Relaxed structures from a DFT study of these cases:
- the reaction C2H3O2* + NH3 → AcOH + NH2* at a full inhibitor layer of acetic acid (bound by AcOH → C2H3O2* + ½ H2; 6.7 per nm²) on bare Cu(111)
- NH3 adsorbed on a full inhibitor layer of acetic acid (bound by AcOH → C2H3O2* + ½ H2; 6.7 per nm²) on bare Cu(111)

They can include metastable forms and reference structures, such as a clean host or a free molecule. Learned potentials proposed many of the starting structures, and made any amorphous part.

A slab (C20Cu108H33NO20), relaxed in r2SCAN+rVV10 with the first 54 atoms held:
182
Lattice="13.0813 0 0 -6.5407 11.3288 0 0 0 27.5" pbc="T T F"
Cu 2.907 0 6
Cu 7.267 0 6
Cu 11.628 0 6
Cu 0.727 1.259 6
Cu 5.087 1.259 6
Cu 9.448 1.259 6
Cu -1.454 2.518 6
Cu 2.907 2.518 6
Cu 7.267 2.518 6
Cu 0.727 3.776 6
Cu 5.087 3.776 6
Cu 9.448 3.776 6
Cu -1.454 5.035 6
Cu 2.907 5.035 6
Cu 7.267 5.035 6
Cu -3.634 6.294 6
Cu 0.727 6.294 6
Cu 5.087 6.294 6
Cu -1.454 7.553 6
Cu 2.907 7.553 6
Cu 7.267 7.553 6
Cu -3.634 8.811 6
Cu 0.727 8.811 6
Cu 5.087 8.811 6
Cu -5.814 10.07 6
Cu -1.453 10.07 6
Cu 2.907 10.07 6
Cu 1.454 0 8.055
Cu 5.814 0 8.055
Cu 10.174 0 8.055
Cu -0.727 1.259 8.055
Cu 3.634 1.259 8.055
Cu 7.994 1.259 8.055
Cu 1.454 2.518 8.055
Cu 5.814 2.518 8.055
Cu 10.174 2.518 8.055
Cu -0.727 3.776 8.055
Cu 3.634 3.776 8.055
Cu 7.994 3.776 8.055
Cu -2.907 5.035 8.055
Cu 1.454 5.035 8.055
Cu 5.814 5.035 8.055
Cu -0.727 6.294 8.055
Cu 3.634 6.294 8.055
Cu 7.994 6.294 8.055
Cu -2.907 7.553 8.055
Cu 1.454 7.553 8.055
Cu 5.814 7.553 8.055
Cu -5.087 8.811 8.055
Cu -0.727 8.811 8.055
Cu 3.634 8.811 8.055
Cu -2.907 10.07 8.055
Cu 1.454 10.07 8.055
Cu 5.814 10.07 8.055
Cu 6.529 1.225 10.136
Cu 10.904 1.233 10.113
Cu 4.35 2.499 10.134
Cu 8.73 2.496 10.079
Cu 2.155 3.741 10.081
Cu 6.555 3.732 10.094
Cu 10.896 3.75 10.122
Cu -0.015 5.003 10.111
Cu 4.362 5.007 10.071
Cu 8.702 5.032 10.083
Cu -2.183 6.272 10.072
Cu 2.159 6.289 10.082
Cu 6.512 6.274 10.12
Cu -0.007 7.538 10.051
Cu 4.349 7.544 10.127
Cu 8.681 7.552 10.074
Cu -2.203 8.789 10.102
Cu 2.195 8.808 10.081
Cu 6.533 8.798 10.14
Cu -4.374 10.063 10.148
Cu -0.029 10.065 10.085
Cu 4.361 10.061 10.148
Cu -2.195 11.326 10.144
Cu 2.16 11.295 10.139
Cu 2.168 1.254 10.152
Cu -0.011 2.49 10.171
Cu 6.541 11.313 10.176
Cu 2.89 5.031 12.009
Cu -3.625 6.304 12.032
Cu 0.73 8.799 12.011
Cu 9.431 1.229 12.095
Cu 7.325 2.431 12.115
Cu 5.143 3.776 12.099
Cu 9.406 3.812 12.091
Cu -1.504 5.007 12.13
Cu 7.253 4.994 12.126
Cu 0.714 6.286 12.102
Cu 4.999 6.269 12.143
Cu -1.405 7.53 12.076
Cu 2.842 7.525 12.13
Cu -3.665 8.768 12.129
Cu -1.495 10.01 12.122
Cu 0.732 1.26 12.234
Cu 5.096 1.277 12.196
Cu 11.575 2.51 12.181
Cu 2.911 2.577 12.17
Cu 0.706 3.792 12.167
Cu 7.224 7.454 12.161
Cu 5.083 8.775 12.157
Cu 2.893 10.041 12.192
Cu 7.268 10.017 12.212
Cu 0.689 11.235 12.2
Cu -3.642 11.319 12.168
Cu 5.061 11.325 12.19
O -0.309 7.049 13.807
O -3.449 7.51 13.794
O 8.063 2.134 14.019
O 5.994 4.196 13.961
O 8.947 4.185 14.01
O 2.877 0.115 14.123
O 11.496 0.18 14.136
O 11.335 2.413 14.128
O 3.034 3.29 14.105
O 1.012 4.24 14.089
O -1.59 5.244 14.103
O 4.72 6.019 14.111
O 2.467 7.579 14.054
O 5.289 8.687 14.086
O -1.446 9.699 14.069
O 2.843 9.788 14.136
O 0.972 1.283 14.22
N 5.191 1.542 14.197
O 7.517 6.899 14.152
O 7.26 9.742 14.178
O 0.478 10.839 14.153
H 6.154 1.541 14.52
H 4.724 2.401 14.466
C -0.88 6.165 14.542
H 4.65 0.764 14.566
C 8.542 3.154 14.603
C 5.397 5.108 14.624
C 8.672 7.15 14.558
C 1.958 0.716 14.746
C 11.453 1.298 14.706
C 2.075 3.904 14.663
C 2.677 8.667 14.667
C 6.257 9.186 14.705
C -0.475 10.216 14.685
C -0.667 6.291 16.021
C 9.013 7.003 16.01
C 8.643 3.131 16.102
C 2.232 4.301 16.105
C 5.556 5.084 16.119
H 2.477 5.367 16.118
H -3.475 6.092 16.109
C 2.114 0.764 16.245
C 11.521 1.289 16.211
H 0.39 6.471 16.21
C 2.735 8.576 16.169
C 6.207 9.087 16.207
C -0.494 10.116 16.191
H 6.536 5.509 16.34
H -3.457 7.849 16.325
H 9.658 3.408 16.385
H -1.228 7.152 16.385
H 3.591 7.953 16.43
H 12.312 0.612 16.525
H 3.102 1.162 16.488
H 8.386 2.152 16.499
H 7.968 3.882 16.513
H 5.534 4.062 16.5
H -1.001 5.393 16.535
H 1.84 8.085 16.549
H 5.978 8.058 16.486
H -0.239 9.096 16.479
H 10.578 0.907 16.607
H 11.705 2.29 16.598
H 3.032 3.746 16.589
H 1.292 4.16 16.635
H 4.794 5.691 16.6
H 8.122 6.929 16.628
H 2.84 9.561 16.62
H 5.393 9.716 16.567
H -1.502 10.32 16.557
H 0.227 10.799 16.635
H -4.471 11.074 16.633
H 1.347 1.375 16.712
H 7.143 9.4 16.662

A slab (C20Cu108H33NO20), relaxed in r2SCAN+rVV10 with the first 54 atoms held:
182
Lattice="13.0813 0 0 -6.5407 11.3288 0 0 0 27.5" pbc="T T F"
Cu 2.907 0 6
Cu 7.267 0 6
Cu 11.628 0 6
Cu 0.727 1.259 6
Cu 5.087 1.259 6
Cu 9.448 1.259 6
Cu -1.454 2.518 6
Cu 2.907 2.518 6
Cu 7.267 2.518 6
Cu 0.727 3.776 6
Cu 5.087 3.776 6
Cu 9.448 3.776 6
Cu -1.454 5.035 6
Cu 2.907 5.035 6
Cu 7.267 5.035 6
Cu -3.634 6.294 6
Cu 0.727 6.294 6
Cu 5.087 6.294 6
Cu -1.454 7.553 6
Cu 2.907 7.553 6
Cu 7.267 7.553 6
Cu -3.634 8.811 6
Cu 0.727 8.811 6
Cu 5.087 8.811 6
Cu -5.814 10.07 6
Cu -1.453 10.07 6
Cu 2.907 10.07 6
Cu 1.454 0 8.055
Cu 5.814 0 8.055
Cu 10.174 0 8.055
Cu -0.727 1.259 8.055
Cu 3.634 1.259 8.055
Cu 7.994 1.259 8.055
Cu 1.454 2.518 8.055
Cu 5.814 2.518 8.055
Cu 10.174 2.518 8.055
Cu -0.727 3.776 8.055
Cu 3.634 3.776 8.055
Cu 7.994 3.776 8.055
Cu -2.907 5.035 8.055
Cu 1.454 5.035 8.055
Cu 5.814 5.035 8.055
Cu -0.727 6.294 8.055
Cu 3.634 6.294 8.055
Cu 7.994 6.294 8.055
Cu -2.907 7.553 8.055
Cu 1.454 7.553 8.055
Cu 5.814 7.553 8.055
Cu -5.087 8.811 8.055
Cu -0.727 8.811 8.055
Cu 3.634 8.811 8.055
Cu -2.907 10.07 8.055
Cu 1.454 10.07 8.055
Cu 5.814 10.07 8.055
Cu 0.001 7.527 10.049
Cu -0.014 10.049 10.05
Cu 6.51 1.238 10.067
Cu 10.904 1.237 10.118
Cu 2.165 1.258 10.15
Cu 8.728 2.512 10.068
Cu 6.516 3.744 10.067
Cu -0.023 4.997 10.129
Cu 4.344 5.011 10.142
Cu 8.722 5.016 10.075
Cu -2.199 6.277 10.096
Cu 2.174 6.256 10.137
Cu 6.521 6.295 10.081
Cu 4.344 7.523 10.136
Cu 8.709 7.56 10.084
Cu -2.189 8.811 10.1
Cu 2.2 8.784 10.076
Cu 6.53 8.8 10.129
Cu -4.384 10.056 10.144
Cu 4.355 10.058 10.134
Cu -2.204 11.322 10.124
Cu 2.187 11.308 10.077
Cu -0.003 2.487 10.17
Cu 4.345 2.502 10.163
Cu 2.155 3.756 10.16
Cu 10.892 3.754 10.152
Cu 6.536 11.306 10.182
Cu 7.259 2.467 12.037
Cu 7.251 4.989 12.004
Cu 0.734 8.805 12.012
Cu 0.71 11.287 12.025
Cu 9.417 1.25 12.077
Cu 0.693 6.287 12.1
Cu 9.399 6.282 12.083
Cu -1.434 7.547 12.054
Cu 7.285 7.514 12.127
Cu -3.568 8.792 12.142
Cu 5.055 8.786 12.123
Cu -1.402 10.047 12.117
Cu 2.854 10.062 12.141
Cu -3.627 11.296 12.132
Cu 0.733 1.214 12.234
Cu 5.115 1.232 12.191
Cu 2.929 2.523 12.194
Cu 11.575 2.501 12.163
Cu 0.663 3.791 12.214
Cu 5.144 3.757 12.178
Cu 9.384 3.795 12.172
Cu -1.554 5.046 12.178
Cu 2.906 5.031 12.197
Cu 5.106 6.284 12.164
Cu 2.865 7.528 12.159
Cu 7.257 9.987 12.232
Cu 5.042 11.317 12.196
O 8.323 1.631 13.761
O -0.317 7.156 13.794
O 8.434 6.724 13.883
O 2.301 9.94 14.043
O -0.86 10.12 14.008
O 5.49 1.026 14.132
O 11.36 2.389 14.12
O 5.881 3.981 14.059
O 5.629 6.207 14.07
O 2.47 7.698 14.075
O -3.232 8.441 14.094
O 5.016 8.81 14.053
O -3.674 11.228 14.06
O 11.332 0.157 14.162
O 0.965 1.069 14.235
O 3.2 2.709 14.151
O 8.9 3.754 14.167
N 0.493 3.857 14.23
O 3.076 4.943 14.182
O -1.758 5.505 14.211
O 7.129 9.528 14.194
C 8.503 2.634 14.545
H -0.479 3.89 14.519
H 0.878 2.968 14.551
H 1.02 4.636 14.605
C 5.923 5.119 14.62
C -0.982 6.41 14.59
C -3.96 7.547 14.579
C 2.364 8.821 14.63
C -0.932 11.214 14.643
C 1.961 0.458 14.722
C 11.342 1.278 14.721
C 3.223 3.821 14.737
C 6.027 9.169 14.699
H 7.061 2.377 16.027
C 8.152 2.374 15.978
C 6.401 5.17 16.044
H 7.49 5.175 16
C -0.747 6.646 16.055
C -4.028 7.4 16.071
C 2.259 8.834 16.133
C -0.837 11.107 16.142
C 2.116 0.385 16.216
C 11.345 1.315 16.227
C 3.345 3.795 16.241
C 5.883 9.168 16.197
H 8.488 1.379 16.26
H -3.686 6.4 16.342
H 0.32 6.523 16.257
H -1 7.683 16.282
H 8.017 7.493 16.39
H 1.203 8.758 16.399
H 0.19 10.848 16.406
H 3.05 0.877 16.485
H 4.101 3.068 16.534
H 6.058 6.079 16.532
H 5.559 8.179 16.523
H 2.648 9.768 16.534
H 5.089 9.868 16.454
H -1.49 10.304 16.485
H -4.341 10.665 16.504
H 10.622 0.604 16.624
H 5.437 0.716 16.625
H 12.334 1.002 16.565
H 11.135 2.317 16.595
H 8.558 3.133 16.642
H 6.084 4.294 16.603
H 3.581 4.782 16.631
H 2.787 7.98 16.555
H -3.417 8.155 16.561
H 1.29 0.855 16.745
H 2.39 3.465 16.661
H -1.329 5.964 16.669
H 6.802 9.456 16.699

A slab (C20Cu108H30O20), relaxed in r2SCAN+rVV10 with the first 54 atoms held:
178
Lattice="13.0813 0 0 -6.5407 11.3288 0 0 0 27.5" pbc="T T F"
Cu 2.907 0 6
Cu 7.267 0 6
Cu 11.628 0 6
Cu 0.727 1.259 6
Cu 5.087 1.259 6
Cu 9.448 1.259 6
Cu -1.454 2.518 6
Cu 2.907 2.518 6
Cu 7.267 2.518 6
Cu 0.727 3.776 6
Cu 5.087 3.776 6
Cu 9.448 3.776 6
Cu -1.454 5.035 6
Cu 2.907 5.035 6
Cu 7.267 5.035 6
Cu -3.634 6.294 6
Cu 0.727 6.294 6
Cu 5.087 6.294 6
Cu -1.454 7.553 6
Cu 2.907 7.553 6
Cu 7.267 7.553 6
Cu -3.634 8.811 6
Cu 0.727 8.811 6
Cu 5.087 8.811 6
Cu -5.814 10.07 6
Cu -1.453 10.07 6
Cu 2.907 10.07 6
Cu 1.454 0 8.055
Cu 5.814 0 8.055
Cu 10.174 0 8.055
Cu -0.727 1.259 8.055
Cu 3.634 1.259 8.055
Cu 7.994 1.259 8.055
Cu 1.454 2.518 8.055
Cu 5.814 2.518 8.055
Cu 10.174 2.518 8.055
Cu -0.727 3.776 8.055
Cu 3.634 3.776 8.055
Cu 7.994 3.776 8.055
Cu -2.907 5.035 8.055
Cu 1.454 5.035 8.055
Cu 5.814 5.035 8.055
Cu -0.727 6.294 8.055
Cu 3.634 6.294 8.055
Cu 7.994 6.294 8.055
Cu -2.907 7.553 8.055
Cu 1.454 7.553 8.055
Cu 5.814 7.553 8.055
Cu -5.087 8.811 8.055
Cu -0.727 8.811 8.055
Cu 3.634 8.811 8.055
Cu -2.907 10.07 8.055
Cu 1.454 10.07 8.055
Cu 5.814 10.07 8.055
Cu 6.509 1.242 10.057
Cu 10.899 1.243 10.142
Cu 4.339 2.489 10.14
Cu 8.737 2.5 10.08
Cu 2.155 3.73 10.083
Cu 6.537 3.756 10.066
Cu 10.896 3.758 10.149
Cu -0.02 5.005 10.123
Cu 4.359 5.014 10.073
Cu 8.697 5.006 10.089
Cu -2.178 6.277 10.074
Cu 2.155 6.278 10.083
Cu 6.522 6.284 10.121
Cu 4.352 7.536 10.128
Cu 0.005 7.553 10.077
Cu 8.699 7.558 10.083
Cu -2.205 8.806 10.132
Cu 2.192 8.792 10.084
Cu 6.538 8.794 10.148
Cu -0.02 10.044 10.071
Cu 4.366 10.061 10.137
Cu -2.205 11.31 10.128
Cu 2.196 11.317 10.088
Cu 2.166 1.243 10.156
Cu -0.006 2.488 10.167
Cu -4.384 10.049 10.17
Cu 6.538 11.31 10.185
Cu 7.261 2.461 12.024
Cu 2.899 5.011 12.012
Cu 9.442 6.261 12.01
Cu 0.707 11.324 12.012
Cu 5.114 3.745 12.088
Cu 7.248 4.98 12.129
Cu 0.71 6.293 12.107
Cu -1.431 7.541 12.076
Cu 2.863 7.481 12.129
Cu 0.751 8.843 12.088
Cu 5.056 8.774 12.144
Cu -1.428 10.041 12.149
Cu 2.888 10.056 12.124
Cu 0.748 1.241 12.241
Cu 5.108 1.24 12.173
Cu 9.397 1.255 12.157
Cu 2.934 2.544 12.196
Cu 11.617 2.517 12.18
Cu 0.722 3.791 12.163
Cu 9.401 3.78 12.153
Cu -1.518 5.024 12.178
Cu 5.03 6.261 12.156
Cu 7.269 7.472 12.157
Cu -3.618 8.745 12.2
Cu 7.248 10.01 12.24
Cu -3.625 11.292 12.157
Cu 5.041 11.326 12.206
O 6.154 4.129 13.836
O -0.317 7.134 13.775
O 1.935 9.615 13.868
O 8.635 1.578 13.998
O 1.11 4.286 14.045
O 7.712 6.926 14.043
O 2.919 0.017 14.09
O 5.568 1.08 14.092
O 11.583 2.44 14.122
O 3.095 3.236 14.105
O 9.007 3.79 14.1
O 4.903 5.957 14.127
O 2.547 7.475 14.104
O -3.449 8.092 14.089
O 5.076 8.771 14.077
O -1.016 10.159 14.061
O 11.361 0.208 14.153
O 1.041 1.234 14.206
O -1.622 5.363 14.163
O 7.096 9.736 14.199
C 8.707 2.687 14.618
C 2.15 3.886 14.639
C 5.556 4.993 14.572
C -0.905 6.3 14.56
C 8.754 7.36 14.622
C 2.276 8.6 14.573
C -0.909 11.273 14.642
C 2.026 0.642 14.72
C 11.495 1.333 14.71
C 6.074 9.207 14.71
H 9.43 5.919 15.984
C -0.675 6.525 16.022
C 8.972 6.911 16.04
H 7.275 2.578 16.146
C 8.361 2.649 16.08
C 2.274 4.264 16.09
C 5.672 4.811 16.054
H 2.594 5.31 16.121
C 2.313 8.81 16.057
C -0.617 11.238 16.118
C 2.193 0.679 16.216
C 11.557 1.338 16.215
H 0.399 6.484 16.205
C 6.021 9.058 16.207
H 0.467 11.157 16.229
H 5.367 3.797 16.315
H 6.72 4.926 16.332
H -1.016 7.531 16.275
H 2.798 9.764 16.267
H 3.217 0.973 16.446
H 1.288 8.866 16.428
H 12.51 0.897 16.509
H 8.778 1.759 16.546
H 5.672 8.054 16.451
H 10.765 0.711 16.625
H 5.597 0.826 16.605
H 11.487 2.351 16.605
H 8.701 3.547 16.591
H 3.011 3.649 16.599
H 1.302 4.187 16.575
H 5.063 5.54 16.583
H -1.189 5.78 16.624
H 8.022 6.826 16.564
H -3.439 7.588 16.565
H 2.839 7.995 16.55
H 5.293 9.77 16.6
H -1.082 10.368 16.577
H -4.499 11 16.606
H 1.495 1.367 16.685
H 6.991 9.247 16.661

A slab (C18Cu108H29NO18), relaxed in r2SCAN+rVV10 with the first 54 atoms held:
174
Lattice="13.0813 0 0 -6.5407 11.3288 0 0 0 27.5" pbc="T T F"
Cu 2.907 0 6
Cu 7.267 0 6
Cu 11.628 0 6
Cu 0.727 1.259 6
Cu 5.087 1.259 6
Cu 9.448 1.259 6
Cu -1.454 2.518 6
Cu 2.907 2.518 6
Cu 7.267 2.518 6
Cu 0.727 3.776 6
Cu 5.087 3.776 6
Cu 9.448 3.776 6
Cu -1.454 5.035 6
Cu 2.907 5.035 6
Cu 7.267 5.035 6
Cu -3.634 6.294 6
Cu 0.727 6.294 6
Cu 5.087 6.294 6
Cu -1.454 7.553 6
Cu 2.907 7.553 6
Cu 7.267 7.553 6
Cu -3.634 8.811 6
Cu 0.727 8.811 6
Cu 5.087 8.811 6
Cu -5.814 10.07 6
Cu -1.453 10.07 6
Cu 2.907 10.07 6
Cu 1.454 0 8.055
Cu 5.814 0 8.055
Cu 10.174 0 8.055
Cu -0.727 1.259 8.055
Cu 3.634 1.259 8.055
Cu 7.994 1.259 8.055
Cu 1.454 2.518 8.055
Cu 5.814 2.518 8.055
Cu 10.174 2.518 8.055
Cu -0.727 3.776 8.055
Cu 3.634 3.776 8.055
Cu 7.994 3.776 8.055
Cu -2.907 5.035 8.055
Cu 1.454 5.035 8.055
Cu 5.814 5.035 8.055
Cu -0.727 6.294 8.055
Cu 3.634 6.294 8.055
Cu 7.994 6.294 8.055
Cu -2.907 7.553 8.055
Cu 1.454 7.553 8.055
Cu 5.814 7.553 8.055
Cu -5.087 8.811 8.055
Cu -0.727 8.811 8.055
Cu 3.634 8.811 8.055
Cu -2.907 10.07 8.055
Cu 1.454 10.07 8.055
Cu 5.814 10.07 8.055
Cu -0.007 7.54 10.049
Cu 2.192 8.812 10.04
Cu 8.723 -0.001 10.105
Cu 6.527 1.217 10.12
Cu 10.903 1.25 10.128
Cu 8.733 2.513 10.082
Cu 2.166 3.73 10.095
Cu 6.542 3.74 10.085
Cu 10.899 3.768 10.147
Cu -0.02 5.001 10.127
Cu 4.362 5.002 10.079
Cu 8.693 5.019 10.085
Cu -2.181 6.274 10.074
Cu 2.151 6.263 10.067
Cu 6.52 6.279 10.123
Cu 4.376 7.537 10.082
Cu 8.693 7.561 10.08
Cu -2.209 8.807 10.126
Cu 6.541 8.8 10.145
Cu -0.033 10.067 10.076
Cu 4.36 10.07 10.133
Cu -2.21 11.314 10.135
Cu 2.167 1.249 10.164
Cu 0 2.493 10.167
Cu 4.35 2.484 10.155
Cu -4.389 10.052 10.172
Cu 6.537 11.315 10.188
Cu 2.896 5.041 12.034
Cu -3.633 6.293 12.012
Cu 2.877 7.523 12.017
Cu 0.742 8.782 11.995
Cu 9.441 1.307 12.118
Cu 7.284 2.45 12.076
Cu 5.129 3.741 12.113
Cu 9.419 3.844 12.137
Cu 7.239 4.996 12.13
Cu 0.749 6.31 12.11
Cu 5.003 6.272 12.144
Cu -1.422 7.544 12.065
Cu 5.041 8.766 12.115
Cu 2.91 9.996 12.144
Cu 11.574 0.019 12.198
Cu 5.112 1.22 12.192
Cu 0.731 1.258 12.248
Cu -1.458 2.554 12.175
Cu 2.945 2.553 12.217
Cu 0.738 3.802 12.165
Cu -1.486 5.061 12.196
Cu 7.245 7.471 12.163
Cu -3.645 8.749 12.195
Cu -1.455 10.023 12.153
Cu -3.654 11.3 12.161
Cu 0.734 11.265 12.16
Cu 7.214 10.009 12.257
N 1.709 10.338 13.624
O -0.114 7.149 13.803
O 8.421 1.876 13.888
O 6.036 4.186 13.911
O 4.936 8.763 14.045
O 11.177 0.273 14.129
O 5.439 1.011 14.125
O 11.51 2.492 14.124
O 9.004 4.023 14.106
O 1.108 4.246 14.056
O 4.68 5.955 14.105
O 7.586 6.971 14.084
O -3.524 8.049 14.064
O -1.224 10.091 14.098
O -3.75 11.29 14.087
O 0.933 1.203 14.23
O 3.049 3.121 14.163
O -1.553 5.477 14.172
H 1.256 9.617 14.179
O 6.941 9.751 14.219
H 2.156 10.991 14.263
C 8.593 2.943 14.579
C 5.375 5.037 14.598
C -0.806 6.386 14.579
C 8.65 7.379 14.634
C 1.897 0.567 14.733
C 11.358 1.388 14.702
C 2.095 3.766 14.68
C 5.902 9.228 14.705
C -1.106 11.205 14.678
C 8.227 2.84 16.028
H 9.402 6.023 16.042
C -0.684 6.678 16.043
H 7.146 2.699 16.07
C 5.455 4.916 16.091
C 8.885 6.987 16.066
C 2.055 0.526 16.229
C 11.387 1.371 16.207
C 2.117 4.033 16.162
H -1.072 7.685 16.215
C 5.787 9.111 16.201
C -0.893 11.16 16.17
H 2.349 5.089 16.313
H 0.371 6.682 16.318
H 5.196 3.899 16.386
H 6.486 5.099 16.394
H 0.135 10.837 16.357
H 12.327 0.91 16.51
H 3.019 0.97 16.48
H 8.687 1.956 16.467
H 5.715 8.052 16.455
H 4.861 9.589 16.521
H -4.46 10.812 16.548
H 10.584 0.746 16.596
H 5.501 0.811 16.619
H 11.327 2.379 16.611
H 8.513 3.732 16.579
H 1.124 3.846 16.571
H 4.794 5.632 16.573
H -1.23 5.953 16.639
H 7.942 6.867 16.596
H -3.562 7.715 16.566
H -1.561 10.426 16.619
H 1.264 1.062 16.745
H 2.862 3.426 16.67
H 6.638 9.559 16.709

A slab (C18Cu108H29NO18), relaxed in r2SCAN+rVV10 with the first 54 atoms held:
174
Lattice="13.0813 0 0 -6.5407 11.3288 0 0 0 27.5" pbc="T T F"
Cu 2.907 0 6
Cu 7.267 0 6
Cu 11.628 0 6
Cu 0.727 1.259 6
Cu 5.087 1.259 6
Cu 9.448 1.259 6
Cu -1.454 2.518 6
Cu 2.907 2.518 6
Cu 7.267 2.518 6
Cu 0.727 3.776 6
Cu 5.087 3.776 6
Cu 9.448 3.776 6
Cu -1.454 5.035 6
Cu 2.907 5.035 6
Cu 7.267 5.035 6
Cu -3.634 6.294 6
Cu 0.727 6.294 6
Cu 5.087 6.294 6
Cu -1.454 7.552 6
Cu 2.907 7.552 6
Cu 7.267 7.552 6
Cu -3.634 8.811 6
Cu 0.727 8.811 6
Cu 5.087 8.811 6
Cu -5.814 10.07 6
Cu -1.454 10.07 6
Cu 2.907 10.07 6
Cu 1.454 0 8.056
Cu 5.814 0 8.056
Cu 10.174 0 8.056
Cu -0.727 1.259 8.056
Cu 3.634 1.259 8.056
Cu 7.994 1.259 8.056
Cu 1.454 2.518 8.056
Cu 5.814 2.518 8.056
Cu 10.174 2.518 8.056
Cu -0.727 3.776 8.056
Cu 3.634 3.776 8.056
Cu 7.994 3.776 8.056
Cu -2.907 5.035 8.056
Cu 1.454 5.035 8.056
Cu 5.814 5.035 8.056
Cu -0.727 6.294 8.056
Cu 3.634 6.294 8.056
Cu 7.994 6.294 8.056
Cu -2.907 7.552 8.056
Cu 1.454 7.552 8.056
Cu 5.814 7.552 8.056
Cu -5.087 8.811 8.056
Cu -0.727 8.811 8.056
Cu 3.634 8.811 8.056
Cu -2.907 10.07 8.056
Cu 1.454 10.07 8.056
Cu 5.814 10.07 8.056
Cu -0.012 7.528 10.046
Cu -0.015 10.052 10.047
Cu 6.517 1.23 10.072
Cu 10.893 1.242 10.148
Cu 4.339 2.502 10.138
Cu 8.736 2.498 10.084
Cu 2.153 3.737 10.088
Cu 6.533 3.759 10.065
Cu -0.022 4.996 10.126
Cu 4.353 5.019 10.074
Cu 8.693 5.002 10.095
Cu -2.183 6.267 10.078
Cu 2.159 6.293 10.095
Cu 6.517 6.286 10.126
Cu 4.351 7.543 10.122
Cu 8.699 7.556 10.086
Cu -2.204 8.801 10.129
Cu 2.201 8.807 10.05
Cu 6.541 8.799 10.141
Cu 4.365 10.071 10.14
Cu -2.2 11.324 10.117
Cu 2.185 11.314 10.128
Cu 2.167 1.248 10.161
Cu -0.005 2.483 10.176
Cu 10.893 3.752 10.157
Cu -4.378 10.05 10.164
Cu 6.542 11.312 10.192
Cu 7.251 2.463 12.012
Cu 2.883 5.046 12.023
Cu 9.442 6.253 12.014
Cu 0.726 8.789 11.971
Cu 5.11 3.775 12.093
Cu 7.238 4.989 12.134
Cu 0.702 6.278 12.112
Cu 5 6.29 12.149
Cu -1.426 7.535 12.084
Cu 5.099 8.781 12.126
Cu -1.434 10.037 12.113
Cu -3.595 11.292 12.144
Cu 0.686 11.282 12.082
Cu 9.376 1.239 12.176
Cu 5.096 1.286 12.173
Cu 11.618 2.507 12.186
Cu 2.93 2.569 12.196
Cu 0.719 3.788 12.174
Cu 9.392 3.765 12.162
Cu -1.521 5.021 12.187
Cu 2.827 7.517 12.166
Cu 7.282 7.47 12.161
Cu -3.6 8.742 12.203
Cu 7.275 10.011 12.239
Cu 2.854 10.057 12.181
Cu 5.042 11.322 12.203
Cu 0.769 1.232 12.263
N 2.438 8.782 13.615
O -0.258 7.116 13.823
O -0.326 10.505 13.833
O 6.109 4.228 13.858
O 8.668 1.525 14.05
O 11.615 2.419 14.128
O 3.085 3.216 14.116
O 8.993 3.748 14.107
O 1.078 4.224 14.078
O 4.752 5.984 14.128
O 7.725 6.943 14.062
O -3.429 8.1 14.105
O 5.158 8.731 14.067
O -3.542 11.276 14.077
O 11.397 0.187 14.153
O 1.122 1.168 14.23
O 5.485 1.265 14.17
O -1.619 5.375 14.171
H 1.585 8.779 14.168
H 3.244 8.755 14.241
O 7.145 9.742 14.213
C 5.864 0.155 14.591
C 8.695 2.651 14.642
C 5.461 5.061 14.584
C -0.877 6.285 14.588
C 8.768 7.374 14.639
C 2.105 0.557 14.726
C 11.513 1.312 14.714
C 2.117 3.814 14.665
C 6.125 9.212 14.719
H 9.44 5.936 16.008
C 8.29 2.649 16.089
H 7.199 2.651 16.105
C 2.207 4.11 16.14
C 5.586 4.895 16.068
C -0.661 6.478 16.059
C 8.985 6.93 16.059
C -0.606 11.211 16.065
C 2.285 0.557 16.22
C 11.528 1.318 16.219
C 6.023 9.102 16.215
H 5.286 3.882 16.337
H 6.635 5.015 16.34
H 2.508 5.154 16.253
H 0.411 6.46 16.256
H -1.028 7.467 16.34
H -1.327 10.424 16.293
H 0.388 10.838 16.314
H 3.247 1.018 16.446
H 12.472 0.878 16.546
H 5.858 8.056 16.477
H 5.15 9.667 16.545
H 10.723 0.69 16.601
H 5.706 0.772 16.647
H 8.633 1.744 16.585
H 11.444 2.331 16.605
H 2.944 3.478 16.626
H 8.657 3.536 16.602
H 1.227 3.985 16.599
H 4.974 5.623 16.596
H -1.165 5.707 16.637
H 8.036 6.849 16.584
H -3.424 7.605 16.583
H -4.216 10.853 16.569
H 1.491 1.099 16.728
H 6.916 9.479 16.709
